Relaxed structures: P63/mmc Mg(10-10) on P21/m MoTe2(001)

4 cells of Mg(10-10) on 3 of MoTe2(001), with [1-210] along [100]; the film is strained by +0.8% and +0.2% in the plane and −0.3% along its normal. The learned potential PET-MAD placed the film on the substrate, for up to three pairs of terminations. DFT then relaxed up to 6 Å on each side of the interface, with the rest of the substrate held and the rest of the film rigid, and the same atoms of each slab alone.

The interface (Mg40Mo12Te24), relaxed in r2SCAN+rVV10:
76
Lattice="0 6.3308 0 -10.4918 0 0 0 0 38.4" pbc="T T F"
Te -9.613 5.041 6.79
Te -6.115 5.041 6.79
Te -2.618 5.041 6.79
Te -7.867 1.897 7.36
Te -4.369 1.897 7.36
Te -0.872 1.897 7.36
Mo -7.865 4.376 8.74
Mo -4.368 4.376 8.74
Mo -0.871 4.376 8.74
Mo -9.618 0.332 8.94
Mo -6.121 0.332 8.94
Mo -2.623 0.332 8.94
Te -9.616 2.803 10.289
Te -6.119 2.803 10.289
Te -2.622 2.803 10.289
Te -7.869 5.999 10.889
Te -4.372 5.999 10.889
Te -0.874 5.999 10.889
Te -7.885 3.403 13.777
Te -4.335 3.402 13.779
Te -0.864 3.364 13.79
Te -9.659 0.194 14.311
Te -2.56 0.193 14.313
Te -6.109 0.303 14.402
Mo -9.64 4.055 15.739
Mo -6.112 4.08 15.692
Mo -2.577 4.054 15.742
Mo -8.075 1.735 15.863
Mo -4.142 1.733 15.865
Mo -0.864 1.757 15.949
Te -7.888 5.611 17.242
Te -4.331 5.609 17.244
Te -0.862 5.627 17.274
Te -6.109 2.291 17.639
Te -9.6 2.458 17.93
Te -2.617 2.458 17.931
Mg -6.097 4.556 19.69
Mg -0.855 1.205 20.048
Mg -0.855 4.487 19.967
Mg -6.098 1.331 20.267
Mg -8.722 2.908 20.941
Mg -3.477 2.909 20.942
Mg -8.697 6.025 20.873
Mg -3.501 6.025 20.879
Mg -0.853 2.886 22.737
Mg -6.099 2.944 22.804
Mg -6.099 6.024 22.79
Mg -0.853 6.041 22.769
Mg -8.721 1.303 23.715
Mg -3.477 1.304 23.716
Mg -8.729 4.477 23.747
Mg -3.469 4.477 23.748
Mg -6.099 1.304 25.605
Mg -0.853 1.304 25.605
Mg -6.099 4.47 25.605
Mg -0.853 4.47 25.605
Mg -8.722 2.887 26.51
Mg -3.476 2.887 26.51
Mg -8.722 6.052 26.51
Mg -3.476 6.052 26.51
Mg -6.095 2.887 28.365
Mg -0.85 2.887 28.365
Mg -6.095 6.053 28.365
Mg -0.85 6.053 28.365
Mg -8.719 1.304 29.201
Mg -3.473 1.304 29.201
Mg -8.719 4.469 29.201
Mg -3.473 4.469 29.201
Mg -6.094 1.301 31.136
Mg -0.848 1.301 31.136
Mg -6.094 4.467 31.136
Mg -0.848 4.467 31.136
Mg -8.716 2.885 31.878
Mg -3.47 2.885 31.878
Mg -8.716 6.05 31.878
Mg -3.47 6.05 31.878

The strained slab of P63/mmc Mg(10-10) alone (Mg40), relaxed in r2SCAN+rVV10:
40
Lattice="0 6.3308 0 -10.4918 0 0 0 0 25.6" pbc="T T F"
Mg -6.092 1.286 6.991
Mg -0.846 1.287 6.984
Mg -6.092 4.452 6.988
Mg -0.846 4.45 6.982
Mg -8.717 2.868 7.719
Mg -3.469 2.868 7.719
Mg -8.717 6.032 7.72
Mg -3.468 6.032 7.72
Mg -6.096 2.87 9.662
Mg -0.85 2.871 9.66
Mg -6.096 6.035 9.661
Mg -0.85 6.035 9.661
Mg -8.72 1.288 10.489
Mg -3.475 1.288 10.488
Mg -8.721 4.453 10.491
Mg -3.474 4.453 10.491
Mg -6.102 1.287 12.345
Mg -0.856 1.287 12.345
Mg -6.102 4.452 12.345
Mg -0.856 4.452 12.345
Mg -8.725 2.869 13.25
Mg -3.479 2.869 13.25
Mg -8.725 6.035 13.25
Mg -3.479 6.035 13.25
Mg -6.098 2.87 15.105
Mg -0.852 2.87 15.105
Mg -6.098 6.035 15.105
Mg -0.852 6.035 15.105
Mg -8.721 1.286 15.941
Mg -3.475 1.286 15.941
Mg -8.721 4.452 15.941
Mg -3.475 4.452 15.941
Mg -6.096 1.284 17.876
Mg -0.85 1.284 17.876
Mg -6.096 4.449 17.876
Mg -0.85 4.449 17.876
Mg -8.719 2.867 18.618
Mg -3.473 2.867 18.618
Mg -8.719 6.033 18.618
Mg -3.473 6.033 18.618

The interface (Mg40Mo12Te24), relaxed in r2SCAN+rVV10:
76
Lattice="0 6.3308 0 -10.4918 0 0 0 0 38.4" pbc="T T F"
Te -7.869 3.628 6.765
Te -4.371 3.628 6.765
Te -0.874 3.628 6.765
Te -9.618 0.441 7.338
Te -6.12 0.441 7.338
Te -2.623 0.441 7.338
Mo -9.616 4.297 8.714
Mo -6.119 4.297 8.714
Mo -2.622 4.297 8.714
Mo -7.871 2.01 8.917
Mo -4.374 2.01 8.917
Mo -0.877 2.01 8.917
Te -7.876 5.863 10.264
Te -4.378 5.863 10.264
Te -0.881 5.863 10.264
Te -9.617 2.672 10.867
Te -6.12 2.672 10.867
Te -2.623 2.672 10.867
Te -9.643 5.236 13.747
Te -6.085 5.225 13.776
Te -2.612 5.268 13.773
Te -4.308 2.111 14.301
Te -0.917 2.104 14.29
Te -7.863 1.999 14.381
Mo -7.894 4.555 15.669
Mo -4.31 4.579 15.732
Mo -0.891 4.574 15.72
Mo -9.821 0.566 15.845
Mo -2.611 0.543 15.933
Mo -5.894 0.57 15.851
Te -9.637 3.014 17.225
Te -6.088 3.028 17.219
Te -2.606 3.005 17.26
Te -7.859 0 17.623
Te -4.364 6.178 17.914
Te -0.854 6.173 17.907
Mg -7.809 3.958 19.662
Mg -2.577 4.009 19.985
Mg -2.581 0.939 20.093
Mg -7.815 0.833 20.286
Mg -10.415 2.474 20.891
Mg -5.22 2.473 20.912
Mg -10.437 5.584 20.947
Mg -5.2 5.581 20.948
Mg -2.569 2.439 22.793
Mg -7.82 2.461 22.81
Mg -7.818 5.537 22.812
Mg -2.573 5.59 22.758
Mg -10.44 0.848 23.727
Mg -5.196 0.848 23.729
Mg -10.446 4.007 23.763
Mg -5.189 4.007 23.766
Mg -7.818 0.846 25.622
Mg -2.572 0.846 25.622
Mg -7.818 4.011 25.622
Mg -2.572 4.011 25.622
Mg -10.441 2.428 26.526
Mg -5.195 2.428 26.526
Mg -10.441 5.594 26.526
Mg -5.195 5.594 26.526
Mg -7.814 2.429 28.381
Mg -2.568 2.429 28.381
Mg -7.814 5.594 28.381
Mg -2.568 5.594 28.381
Mg -10.438 0.845 29.217
Mg -5.192 0.845 29.217
Mg -10.438 4.011 29.217
Mg -5.192 4.011 29.217
Mg -7.812 0.843 31.153
Mg -2.566 0.843 31.153
Mg -7.812 4.008 31.153
Mg -2.566 4.008 31.153
Mg -10.435 2.426 31.894
Mg -5.189 2.426 31.894
Mg -10.435 5.591 31.894
Mg -5.189 5.591 31.894
